Relaxed structures from a DFT study of one NH3 molecule in hydrogenated amorphous silicon carbonitride (SiCN:H) with 39% H (modelled as Si36N22C28H54)

They can include metastable forms, forms that only their symmetry keeps from distorting, and reference structures, such as a clean host or a free molecule. Many lattices were held, and may come from another functional. Learned potentials proposed many of the starting structures, and made any amorphous part.

A cell of the film with one added NH3 (28 C, 57 H, 23 N and 36 Si atoms), relaxed in r2SCAN+rVV10:
144
Lattice="11.2074 -0.1609 0 -0.1613 11.5685 -0.4409 -0.002 -0.445 11.0987" pbc="T T T"
C 0.978 8.005 -0.208
C 5.539 8.326 -0.248
Si 3.726 2.128 -0.012
H 0.078 8.565 0.085
N 3.325 3.813 0.226
H 10.61 5.454 0.224
N 8.129 6.796 0.202
N 6.533 10.936 0.24
H -0.017 4.077 0.306
C 5.619 2.375 0.357
H 1.008 5.328 0.428
Si 4.635 6.844 0.417
Si 7.432 5.245 0.568
N 0.076 5.013 0.698
N 5.683 5.448 0.707
H 1.484 7.637 0.678
H 10.063 10.618 0.711
H 6.277 0.282 0.753
N 9.055 10.542 0.822
Si 2.859 11.019 0.85
H 8.515 7.288 1.005
Si 5.795 9.629 1.012
Si 4.858 3.978 1.087
N 3.188 1.184 1.335
H 5.889 1.797 1.251
H 0.637 11.247 1.431
H 2.996 8.076 1.739
N 4.292 10.222 1.67
H 0.337 2.158 1.941
C 3.657 7.232 1.935
N 7.058 9.08 2.044
C 1.423 10.722 1.981
H 1.133 9.667 2.072
C 8.049 4.642 2.225
H 3.041 6.359 2.179
H 9.142 4.59 2.27
H 7.658 3.634 2.429
Si 8.564 9.852 2.372
H 0.282 4.673 2.552
H 6.889 8.239 2.592
H 10.448 10.95 2.625
H 9.515 8.746 2.682
C 4.245 3.615 2.784
H 4.256 7.494 2.805
Si 3.478 1.914 2.947
H 3.503 4.39 3.015
H 7.694 5.295 3.033
H 5.755 1.241 3.323
Si 4.478 10.716 3.341
Si 0.455 2.507 3.386
N 0.488 4.214 3.459
H 5.014 3.663 3.556
C 4.805 0.956 3.795
H 1.289 7.188 3.763
H 5.795 7.436 3.86
N 8.489 10.813 3.925
H 9.415 2.105 4.035
C 2.002 1.726 4.115
Si 1.769 -0.189 4.177
H 3.889 6.098 4.157
N 10.301 1.655 4.267
N 5.827 10.071 4.302
N 2.994 10.506 4.258
Si 10.235 -0.073 4.368
H 7.197 1.897 4.686
C 1.354 6.805 4.792
N 0.25 11.111 4.846
H 5.181 4.692 4.933
Si 0.564 5.095 4.926
H 9.435 5.722 4.977
Si 5.753 8.447 4.954
Si 7.137 11.065 5.024
Si 3.171 6.777 5.234
H 8.206 8.192 5.308
H 0.791 7.51 5.418
Si 5.025 1.271 5.612
C 6.884 1.35 5.585
C 10.069 5.143 5.66
H 9.604 4.16 5.798
C 4.055 8.368 5.783
Si 2.243 2.528 5.857
C 7.34 7.943 5.938
Si 3.429 10.164 5.889
N 1.574 4.141 5.972
H 7.338 4.552 6.04
H 7.285 6.849 6.03
C 4.059 2.643 6.443
Si 4.911 4.374 6.352
H 9.554 1.899 6.572
H 10.071 5.655 6.63
N 4.707 -0.097 6.719
C 3.705 5.796 6.848
H 0.207 2.154 6.895
C 6.742 4.146 6.868
C 7.317 10.645 6.918
Si 0.766 -0.14 6.994
C 1.159 1.662 7.139
Si 7.259 2.339 7.12
C 2.092 10.417 7.16
H 1.653 9.427 7.311
Si 2.09 5.007 7.386
Si 4.214 7.495 7.407
H 10.164 9.71 7.442
C 9.008 1.865 7.522
H 1.124 6.114 7.649
Si 7.211 8.853 7.567
C 10.358 10.773 7.65
H 7.009 4.738 7.751
Si 5.88 -0.176 8.013
N 5.695 8.117 8.042
Si 8.861 0.115 8.226
Si 4.481 2.276 8.272
H 9.545 2.474 8.259
C 6.178 1.592 8.461
H 0.726 8.798 8.719
H 10.8 10.778 8.663
Si 1.616 2.252 8.825
N 2.067 3.949 8.777
N 3.287 8.114 8.789
Si 2.989 11.025 8.767
N 4.687 3.858 8.95
C 4.798 10.583 8.981
H 6.972 6.221 9.164
H 9.146 8.572 9.238
C 3.167 1.317 9.347
H 5.606 4.094 9.309
C 8.07 8.801 9.331
H 7.993 4.059 9.38
Si 4.828 8.773 9.375
H 3.275 6.61 9.669
Si 1.854 8.633 9.661
H 0.499 2.052 9.8
Si 3.331 4.316 9.901
C 8.392 0.44 10.065
Si 7 1.856 10.136
Si 7.229 7.304 10.149
H 5.181 -0.367 10.294
C 7.917 3.529 10.339
H 0.633 6.697 10.308
N 2.399 10.183 10.28
N 3.431 5.904 10.393
H 9.3 0.906 10.49
Si 8.025 10.369 10.53
H 8.966 3.285 10.58

A cell of the film with one added NH3 (28 C, 57 H, 23 N and 36 Si atoms), relaxed in r2SCAN+rVV10:
144
Lattice="11.2074 -0.1609 0 -0.1613 11.5685 -0.4409 -0.002 -0.445 11.0987" pbc="T T T"
C 5.523 8.339 -0.238
C 1.038 7.988 -0.122
Si 3.711 2.132 -0.011
H 0.104 8.511 0.133
N 3.307 3.817 0.234
N 8.099 6.811 0.219
N 6.524 10.947 0.252
C 5.605 2.378 0.356
Si 4.632 6.846 0.419
Si 7.421 5.247 0.569
H 6.259 0.29 0.749
N 5.677 5.446 0.711
H 10.055 10.61 0.709
H 1.577 7.746 0.788
N 9.047 10.548 0.826
Si 2.851 11.017 0.857
H 8.48 7.305 1.023
Si 5.786 9.637 1.021
Si 4.846 3.98 1.085
N 3.186 1.18 1.338
H 5.874 1.802 1.252
H 0.631 11.252 1.437
N 4.282 10.222 1.681
H 3.058 8.092 1.835
H 0.375 2.156 1.895
C 3.69 7.216 1.962
C 1.414 10.724 1.988
N 7.05 9.092 2.054
H 1.119 9.671 2.077
C 8.057 4.647 2.221
H 3.058 6.35 2.188
H 9.152 4.594 2.259
H 7.675 3.636 2.429
Si 8.555 9.866 2.378
H 0.531 4.699 2.51
H 6.88 8.254 2.606
H 10.441 10.95 2.625
H 9.503 8.759 2.696
C 4.253 3.61 2.787
H 4.334 7.411 2.816
Si 3.486 1.908 2.948
H 3.522 4.386 3.041
H 7.715 5.296 3.037
H 5.759 1.228 3.334
Si 0.482 2.497 3.34
N 0.559 4.215 3.401
Si 4.472 10.713 3.352
H 5.038 3.647 3.545
C 4.805 0.951 3.803
H 1.312 7.207 3.751
H 5.808 7.438 3.877
N 8.483 10.84 3.927
H 9.428 2.12 3.97
C 2.006 1.722 4.109
Si 1.765 -0.188 4.181
N 10.314 1.679 4.22
H 3.901 6.091 4.167
N 5.825 10.073 4.313
N 2.986 10.504 4.267
Si 10.232 -0.052 4.36
H 7.188 1.903 4.696
H 9.474 5.751 4.806
C 1.366 6.807 4.774
N 0.239 11.127 4.846
H 5.185 4.681 4.934
Si 0.576 5.098 4.888
Si 5.757 8.451 4.968
Si 7.132 11.074 5.033
Si 3.181 6.778 5.236
H 8.209 8.203 5.324
H 0.792 7.502 5.403
H 9.56 4.121 5.492
C 10.037 5.108 5.496
Si 5.018 1.272 5.62
C 6.875 1.357 5.596
C 4.054 8.369 5.79
Si 2.237 2.528 5.852
Si 3.42 10.163 5.9
N 1.566 4.144 5.953
H 7.296 6.854 6.046
C 7.343 7.948 5.952
H 7.342 4.559 6.06
C 4.049 2.645 6.445
Si 4.915 4.373 6.355
H 9.933 5.514 6.507
H 9.54 1.91 6.573
N 4.695 -0.095 6.728
C 3.709 5.795 6.847
H 0.197 2.157 6.886
C 6.739 4.152 6.883
C 7.309 10.651 6.927
Si 0.756 -0.134 6.997
C 1.15 1.669 7.135
Si 7.252 2.347 7.13
C 2.076 10.413 7.168
H 1.633 9.425 7.326
Si 2.093 5.01 7.368
Si 4.211 7.495 7.413
H 10.156 9.714 7.447
C 9 1.869 7.527
H 1.145 6.136 7.597
Si 7.208 8.857 7.577
C 10.35 10.777 7.655
H 7.016 4.737 7.767
Si 5.87 -0.171 8.022
N 5.689 8.124 8.05
Si 8.853 0.122 8.234
Si 4.467 2.277 8.277
H 9.534 2.487 8.259
C 6.166 1.598 8.467
H 10.541 6.45 8.645
H 10.795 10.783 8.667
Si 1.595 2.262 8.825
N 2.036 3.967 8.775
N 3.28 8.115 8.792
H 0.712 8.742 8.754
Si 2.969 11.024 8.774
N 9.98 5.633 8.887
N 4.657 3.857 8.957
H 10.654 4.872 8.999
C 4.782 10.59 8.989
H 6.935 6.22 9.187
H 5.576 4.106 9.309
H 9.133 8.575 9.254
C 8.058 8.804 9.342
C 3.145 1.32 9.35
H 8.002 4.057 9.388
Si 4.817 8.781 9.381
H 3.294 6.612 9.66
Si 1.855 8.608 9.691
H 0.473 2.071 9.792
H 9.581 5.816 9.812
Si 3.302 4.322 9.911
C 8.381 0.445 10.071
Si 6.991 1.863 10.142
Si 7.202 7.311 10.154
H 5.163 -0.359 10.302
C 7.912 3.531 10.347
N 2.384 10.174 10.287
N 3.442 5.91 10.389
H 9.288 0.912 10.498
H 0.757 6.598 10.499
Si 8.014 10.376 10.537
H 8.96 3.287 10.598

A cell of the film with one added NH3 (28 C, 57 H, 23 N and 36 Si atoms), relaxed in r2SCAN+rVV10:
144
Lattice="11.2074 -0.1609 0 -0.1613 11.5685 -0.4409 -0.002 -0.445 11.0987" pbc="T T T"
C 5.536 8.332 -0.252
C 1.03 7.975 -0.229
Si 3.721 2.129 -0.013
H 0.134 8.529 0.09
N 3.317 3.81 0.233
N 8.085 6.812 0.23
N 6.529 10.938 0.225
C 5.617 2.38 0.357
Si 4.628 6.849 0.414
Si 7.405 5.242 0.562
H 1.594 7.636 0.632
N 5.665 5.45 0.715
H 10.059 10.648 0.714
H 6.289 0.289 0.764
N 9.052 10.559 0.822
Si 2.861 11.015 0.846
Si 5.797 9.634 1.006
Si 4.844 3.979 1.092
H 10.187 6.372 1.054
H 8.281 7.352 1.074
N 3.19 1.178 1.333
H 5.885 1.8 1.25
H 0.636 11.232 1.427
N 4.296 10.222 1.67
H 3.014 8.095 1.776
H 0.333 2.167 1.933
C 3.659 7.233 1.941
N 10.665 6.277 1.951
H 0.117 7.21 1.993
N 7.065 9.093 2.045
C 1.426 10.715 1.98
H 1.142 9.658 2.076
H 9.059 4.35 2.237
C 7.987 4.57 2.211
H 3.033 6.363 2.171
H 7.454 3.63 2.416
Si 8.563 9.883 2.375
H 10.448 10.985 2.62
H 0.226 4.783 2.655
H 9.963 6.474 2.665
H 6.862 8.302 2.653
H 9.52 8.791 2.703
C 4.236 3.614 2.788
H 4.275 7.463 2.808
Si 3.478 1.911 2.945
H 3.486 4.382 3.014
H 7.744 5.255 3.034
H 5.758 1.243 3.324
Si 4.481 10.718 3.341
Si 0.466 2.517 3.374
N 0.532 4.22 3.463
H 5.001 3.667 3.564
C 4.807 0.957 3.795
H 1.304 7.214 3.809
H 5.812 7.444 3.859
N 8.489 10.842 3.925
H 9.423 2.13 4.04
C 2.003 1.725 4.112
Si 1.77 -0.188 4.176
H 3.883 6.092 4.159
N 10.31 1.681 4.27
N 5.835 10.076 4.301
N 2.996 10.505 4.256
Si 10.238 -0.047 4.369
H 7.197 1.906 4.689
C 1.363 6.81 4.828
N 0.248 11.117 4.843
H 5.188 4.69 4.936
Si 0.581 5.092 4.94
H 9.436 5.715 4.981
Si 5.761 8.454 4.957
Si 7.138 11.078 5.027
Si 3.183 6.773 5.245
H 8.217 8.206 5.309
H 0.807 7.505 5.471
Si 5.025 1.275 5.613
C 6.883 1.36 5.588
C 10.076 5.135 5.658
H 9.613 4.151 5.793
C 4.066 8.368 5.781
Si 2.246 2.526 5.86
C 7.352 7.952 5.938
Si 3.433 10.165 5.888
N 1.585 4.141 5.982
H 7.3 6.858 6.031
H 7.34 4.561 6.051
C 4.06 2.644 6.445
Si 4.914 4.373 6.355
H 9.552 1.907 6.571
H 10.073 5.645 6.629
N 4.71 -0.095 6.717
H 0.208 2.155 6.89
C 6.742 4.151 6.876
C 3.716 5.796 6.854
C 7.32 10.654 6.919
Si 0.767 -0.137 6.992
C 1.159 1.664 7.139
Si 7.259 2.345 7.125
C 2.093 10.418 7.155
H 1.653 9.428 7.304
Si 2.099 5.008 7.396
Si 4.229 7.496 7.404
H 10.162 9.714 7.443
C 9.009 1.872 7.522
H 1.136 6.119 7.65
Si 7.221 8.862 7.567
C 10.359 10.777 7.649
H 7.003 4.74 7.762
Si 5.881 -0.17 8.014
N 5.707 8.123 8.043
Si 8.864 0.124 8.227
Si 4.477 2.278 8.276
H 9.547 2.48 8.259
C 6.176 1.598 8.463
H 0.726 8.796 8.707
H 10.802 10.783 8.662
Si 1.605 2.255 8.831
N 2.057 3.952 8.784
N 3.296 8.12 8.772
Si 2.986 11.027 8.765
N 4.672 3.856 8.96
C 4.796 10.59 8.978
H 6.997 6.223 9.145
H 9.149 8.571 9.246
C 3.161 1.317 9.346
H 5.591 4.097 9.317
C 8.074 8.805 9.333
H 7.989 4.066 9.369
Si 4.83 8.782 9.37
H 3.29 6.609 9.649
Si 1.862 8.625 9.638
H 0.489 2.053 9.8
Si 3.314 4.317 9.915
C 8.394 0.449 10.064
Si 7 1.865 10.137
Si 7.218 7.306 10.136
H 5.18 -0.362 10.292
C 7.916 3.543 10.332
H 0.684 6.635 10.335
N 2.399 10.174 10.275
N 3.446 5.911 10.379
H 9.303 0.915 10.489
Si 8.026 10.377 10.525
H 8.966 3.315 10.582

A cell of the film with one added NH3 (28 C, 57 H, 23 N and 36 Si atoms), relaxed in r2SCAN+rVV10:
144
Lattice="11.2074 -0.1609 0 -0.1613 11.5685 -0.4409 -0.002 -0.445 11.0987" pbc="T T T"
C 0.976 7.952 -0.255
C 5.52 8.338 -0.307
Si 3.708 2.134 -0.069
H 0.068 8.502 0.036
N 8.104 6.812 0.146
N 3.305 3.821 0.171
N 6.51 10.951 0.203
C 5.601 2.386 0.298
Si 4.629 6.848 0.352
Si 7.427 5.257 0.504
H 1.49 7.598 0.632
H 6.246 0.294 0.706
N 5.676 5.453 0.655
H 10.04 10.617 0.651
N 9.033 10.553 0.772
Si 2.847 11.014 0.802
H 8.538 7.293 0.93
Si 4.843 3.986 1.025
Si 5.774 9.634 0.958
H 5.875 1.811 1.192
N 3.184 1.178 1.278
H 0.618 11.24 1.38
N 4.27 10.215 1.624
H 2.976 8.064 1.677
H 0.412 2.114 1.804
C 3.643 7.225 1.869
C 1.405 10.717 1.931
N 7.034 9.086 1.991
H 1.121 9.66 2.013
H 3.038 6.342 2.101
H 9.158 4.603 2.194
C 8.064 4.655 2.156
Si 8.543 9.849 2.314
H 7.679 3.647 2.366
H 0.718 4.642 2.432
H 6.874 8.231 2.519
H 9.475 8.725 2.626
H 10.434 10.846 2.59
C 4.242 3.61 2.726
H 4.237 7.484 2.741
Si 3.483 1.903 2.887
H 3.513 4.389 2.98
H 7.718 5.308 2.968
H 5.757 1.226 3.271
Si 0.478 2.457 3.251
N 0.507 4.178 3.311
Si 4.466 10.715 3.291
H 5.023 3.648 3.486
H 1.337 7.104 3.603
C 4.803 0.952 3.741
Si 1.595 11.37 3.687
H 9.415 2.034 3.792
H 5.738 7.457 3.773
N 8.474 10.81 3.873
C 1.999 1.708 4.047
N 10.3 1.628 4.1
H 3.92 6.101 4.097
N 2.981 10.508 4.21
Si 10.225 -0.098 4.299
N 5.81 10.074 4.253
H 7.189 1.895 4.634
C 1.357 6.751 4.644
Si 0.581 5.045 4.802
N 0.228 11.111 4.809
H 5.165 4.674 4.873
H 9.398 5.602 4.934
Si 5.703 8.448 4.885
Si 7.127 11.063 4.978
Si 3.165 6.763 5.159
H 0.773 7.476 5.22
H 8.11 8.157 5.202
H 9.637 3.907 5.352
C 6.876 1.35 5.534
C 10.05 4.913 5.486
Si 5.02 1.264 5.56
C 4.01 8.366 5.719
Si 2.243 2.514 5.787
Si 3.41 10.166 5.842
N 1.586 4.13 5.876
C 7.26 7.932 5.86
H 7.322 4.557 5.988
H 7.192 6.84 5.971
H 10.335 8.617 5.955
Si 4.895 4.367 6.294
H 9.795 7.114 6.303
C 4.049 2.633 6.385
H 9.533 1.903 6.516
H 9.993 5.138 6.557
N 4.7 -0.104 6.669
N 10.129 7.976 6.723
H 0.2 2.163 6.825
C 6.723 4.151 6.815
C 3.688 5.796 6.778
C 7.328 10.647 6.868
Si 0.752 -0.121 6.961
C 1.155 1.676 7.072
Si 7.242 2.346 7.066
C 2.074 10.423 7.113
H 11.014 7.755 7.18
Si 2.079 5.001 7.302
Si 4.197 7.499 7.342
H 1.635 9.434 7.268
C 8.989 1.887 7.468
H 1.089 6.1 7.53
Si 7.219 8.844 7.5
H 6.983 4.741 7.7
C 10.394 10.908 7.713
H 10.259 9.825 7.786
Si 5.877 -0.181 7.964
N 5.677 8.129 7.971
Si 8.853 0.145 8.193
Si 4.464 2.268 8.217
H 9.532 2.502 8.196
C 6.163 1.593 8.405
N 2.045 3.964 8.706
N 3.271 8.116 8.726
H 0.716 8.81 8.7
Si 2.971 11.022 8.722
Si 1.595 2.266 8.765
N 4.66 3.852 8.89
C 4.783 10.587 8.93
H 11.019 -0.363 9.114
H 6.947 6.238 9.11
H 5.578 4.094 9.25
H 9.113 8.584 9.175
C 3.143 1.318 9.294
H 7.959 4.073 9.318
Si 4.815 8.776 9.312
C 8.041 8.816 9.284
H 3.291 6.613 9.59
Si 1.847 8.611 9.627
H 0.476 2.085 9.732
Si 3.305 4.322 9.842
C 8.361 0.458 10.026
Si 6.982 1.868 10.083
Si 7.213 7.32 10.095
H 5.168 -0.369 10.245
N 2.39 10.167 10.237
C 7.902 3.54 10.276
N 3.444 5.91 10.317
H 0.642 6.624 10.281
H 9.266 0.921 10.459
H 8.958 3.31 10.503
Si 7.996 10.379 10.479

A cell of the film with one added NH3 (28 C, 57 H, 23 N and 36 Si atoms), relaxed in r2SCAN+rVV10:
144
Lattice="11.2074 -0.1609 0 -0.1613 11.5685 -0.4409 -0.002 -0.445 11.0987" pbc="T T T"
C 5.525 8.358 -0.183
C 0.991 7.998 -0.145
Si 3.687 2.151 0.044
H 0.096 8.569 0.146
N 3.282 3.837 0.298
N 8.075 6.798 0.275
N 6.506 10.979 0.303
C 5.581 2.396 0.401
Si 4.625 6.868 0.469
Si 7.405 5.243 0.602
H 1.543 7.681 0.735
H 6.22 0.313 0.781
N 5.658 5.464 0.759
H 10.04 10.786 0.759
N 9.038 10.666 0.87
Si 2.839 11.028 0.907
H 8.755 7.109 0.978
Si 4.83 3.999 1.135
Si 5.788 9.66 1.074
H 5.857 1.822 1.296
N 3.158 1.196 1.391
H 0.596 11.152 1.477
N 4.277 10.242 1.733
H 3.006 8.105 1.829
H 10.988 7.225 1.895
H 0.3 2.16 1.994
C 3.657 7.249 1.999
C 1.411 10.699 2.043
N 7.077 9.141 2.092
H 9.039 4.228 2.214
C 7.978 4.497 2.222
H 3.038 6.376 2.233
H 1.187 9.631 2.168
N 10.217 6.717 2.325
H 7.414 3.57 2.403
H 10.513 5.746 2.428
Si 8.548 9.975 2.412
H 7.017 8.218 2.514
H 1.043 4.643 2.674
H 10.457 11.228 2.651
C 4.238 3.627 2.84
H 9.578 8.983 2.761
H 4.272 7.485 2.865
Si 3.459 1.928 2.999
H 3.528 4.42 3.102
H 7.791 5.168 3.068
H 10.118 7.093 3.266
H 5.731 1.261 3.385
Si 0.44 2.541 3.427
Si 4.456 10.74 3.401
N 0.502 4.271 3.454
H 5.024 3.652 3.595
H 1.309 7.237 3.831
C 4.779 0.979 3.856
H 5.799 7.474 3.909
N 8.466 10.948 3.958
Si 1.735 -0.169 4.226
C 1.976 1.75 4.159
H 9.41 2.275 4.168
H 3.881 6.118 4.217
N 2.964 10.531 4.316
Si 10.21 0.07 4.43
N 10.293 1.813 4.386
N 5.817 10.111 4.357
H 7.158 1.944 4.746
H 9.384 5.606 4.933
C 1.362 6.832 4.851
N 0.205 11.172 4.895
H 5.148 4.7 4.985
Si 0.575 5.124 4.966
Si 5.754 8.484 5.001
Si 7.116 11.122 5.076
Si 3.177 6.803 5.299
H 8.205 8.245 5.371
H 0.792 7.526 5.485
C 6.847 1.399 5.647
Si 4.993 1.3 5.673
C 10.057 5.124 5.651
C 4.051 8.397 5.834
Si 2.217 2.551 5.914
H 9.649 4.135 5.882
Si 3.404 10.187 5.945
N 1.566 4.174 6.023
C 7.338 7.983 5.996
H 7.306 4.587 6.103
H 7.291 6.888 6.079
Si 4.883 4.396 6.408
C 4.025 2.668 6.503
H 9.52 1.946 6.629
H 10.036 5.715 6.575
N 4.678 -0.073 6.773
H 0.176 2.185 6.946
C 6.709 4.182 6.932
C 3.692 5.825 6.909
Si 0.736 -0.106 7.048
C 7.297 10.682 6.97
C 1.129 1.696 7.195
Si 7.224 2.377 7.184
C 2.06 10.44 7.211
Si 2.075 5.037 7.447
H 1.615 9.452 7.364
Si 4.209 7.527 7.462
H 10.136 9.747 7.508
C 8.976 1.905 7.578
Si 7.2 8.888 7.63
H 1.104 6.144 7.692
C 10.331 10.812 7.708
H 6.964 4.783 7.812
Si 5.852 -0.15 8.066
N 5.683 8.158 8.097
Si 8.833 0.155 8.28
Si 4.443 2.299 8.334
H 9.511 2.511 8.318
C 6.139 1.618 8.511
H 10.774 10.824 8.721
N 2.029 3.982 8.838
N 3.278 8.14 8.839
H 0.707 8.796 8.773
Si 2.956 11.045 8.824
Si 1.575 2.284 8.886
N 4.642 3.874 9.022
C 4.77 10.612 9.038
H 6.928 6.28 9.218
H 9.133 8.619 9.309
C 3.125 1.339 9.405
H 5.563 4.12 9.372
H 7.913 4.086 9.399
Si 4.816 8.803 9.437
C 8.055 8.836 9.404
H 3.277 6.633 9.712
Si 1.841 8.636 9.71
H 0.456 2.088 9.854
Si 3.287 4.344 9.973
C 8.354 0.48 10.109
Si 6.964 1.883 10.179
Si 7.225 7.329 10.231
H 5.148 -0.329 10.345
N 2.372 10.191 10.337
C 7.873 3.55 10.355
N 3.425 5.935 10.445
H 0.642 6.652 10.433
H 9.255 0.95 10.543
H 8.933 3.332 10.572
Si 7.995 10.422 10.582

A cell of the film with one added NH3 (28 C, 57 H, 23 N and 36 Si atoms), relaxed in r2SCAN+rVV10:
144
Lattice="11.5256 -0.1591 -0.205 -0.1579 11.5632 0.3042 -0.2046 0.3051 11.4798" pbc="T T T"
C 5.962 3.744 0.245
C 0.633 6.858 0.242
H 10.517 8.914 0.203
H 0 3.482 0.305
C 5.514 7.504 0.336
Si 0.44 8.73 0.292
Si 6.003 1.893 0.361
H 8.208 1.049 0.504
H 4.971 4.11 0.547
H 5.295 6.482 0.682
H 1.615 6.618 0.666
Si 10.869 5.544 0.775
H 6.701 4.215 0.903
C 0.015 3.97 1.29
N 2.345 2.048 1.506
H 2.634 4.617 1.501
N 5.705 10.283 1.563
H 10.773 3.293 1.683
N 1.248 9.409 1.696
Si 2.952 9.628 1.685
H 9.033 6.163 1.935
Si 5.584 8.562 1.919
N 5.675 1.408 1.966
H 7.834 8.407 2.048
Si 1.685 3.612 2.098
H 10.004 9.033 2.12
N 10.028 6.181 2.165
H 5.031 2.111 2.333
H 3.566 7.292 2.268
N 3.376 11.101 2.555
H 7.537 5.35 2.739
C 3.858 8.272 2.693
N 7.081 8.312 2.733
Si 5.107 11.358 2.732
H 0.066 0.512 2.8
Si 2.528 0.84 2.78
H 1.274 6.259 2.756
H 4.575 4.726 3.042
C 10.46 8.915 3.11
H 6.732 2.75 3.281
Si 0.63 9.727 3.299
H 8.308 0.964 3.399
Si 10.256 7.12 3.599
C 0.752 11.595 3.623
H 9.876 9.549 3.771
H 9.33 3.716 3.915
C 1.52 3.827 3.95
N 3.402 1.637 4.084
Si 1.371 5.649 4.112
C 6.241 2.86 4.249
Si 7.776 5.577 4.186
Si 5.208 4.398 4.347
H 0.747 0.209 4.393
Si 3.079 8.145 4.433
Si 7.578 8.571 4.356
Si 7.656 0.147 4.458
N 1.44 8.76 4.499
C 5.686 11.289 4.46
Si 5.057 1.397 4.621
C 8.685 7.133 4.604
C 8.877 4.149 4.825
N 8.22 10.145 4.843
N 6.222 5.681 4.91
N 2.75 6.448 4.884
Si 2.653 2.931 5.062
C -0.113 6.425 5.051
N 6.202 8.391 5.332
H 9.107 10.135 5.335
H 0.248 3.526 5.436
Si 7.594 2.922 5.551
C 4.044 4.034 5.704
Si 10.259 5.059 5.722
H 8.955 7.077 5.669
Si 5.401 9.873 5.701
N 7.797 1.167 5.934
Si 0.703 7.958 5.891
C 3.736 9.18 5.876
H 2.965 9.943 5.945
H 9.966 8.85 6.046
Si 5.987 6.88 6.127
N 11.354 3.696 6.162
Si 3.332 5.588 6.293
H 2.395 11.377 6.292
C 4.928 1.377 6.409
C 10.928 8.836 6.548
H 10.906 2.914 6.641
Si 3.242 0.717 6.931
H 1.092 1.79 6.873
C 2.106 2.208 6.861
H 0.655 4.199 6.911
H -0.236 10.021 6.894
Si 6.492 0.685 7.046
Si 5.06 3.15 6.979
H 9.782 5.56 7.042
N 4.483 6.686 6.955
C 6.857 3.67 7.091
H 6.98 4.752 7.096
H 7.075 6.767 7.138
N 1.843 7.78 7.258
C 6.087 10.434 7.337
Si 3.563 8.111 7.381
H 10.737 8.421 7.547
N 2.267 4.975 7.579
H 6.971 9.827 7.579
H 7.275 3.282 8.02
H 1.326 7.721 8.133
H 1.967 5.69 8.236
Si 2.585 3.389 8.297
N 4.272 3.066 8.52
N 6.39 1.282 8.687
Si 4.943 10.261 8.784
H 8.988 11.077 8.797
N 4.165 8.694 8.912
C 3.495 11.524 8.871
Si 4.685 1.499 9.161
H 9.624 1.038 9.272
H 0.973 8.893 9.433
H -0.131 10.247 9.609
C 8.914 11.664 9.72
Si 7.306 0.444 9.886
H 9.733 5.279 10.018
C 2.034 3.395 10.116
C 0.743 9.758 10.058
H 0.941 3.391 10.23
Si 2.224 10.892 10.212
C 6.034 10.523 10.288
H 2.371 4.394 10.449
H 9.409 11.092 10.515
H 2.906 7.233 10.617
Si 3.904 8.332 10.63
N 1.686 0.671 10.726
H 5.938 4.382 10.697
H 8.872 6.659 10.71
H 0.49 6.858 10.663
H 6.49 9.609 10.671
H 0.694 0.634 10.932
C 4.421 1.349 10.96
C 9.322 5.687 10.95
N 7.268 1.456 11.29
Si 2.604 1.995 11.315
H 8.518 5.013 11.267
H 6.288 7.735 11.324
C 3.298 9.933 11.385
Si 4.774 11.039 11.534
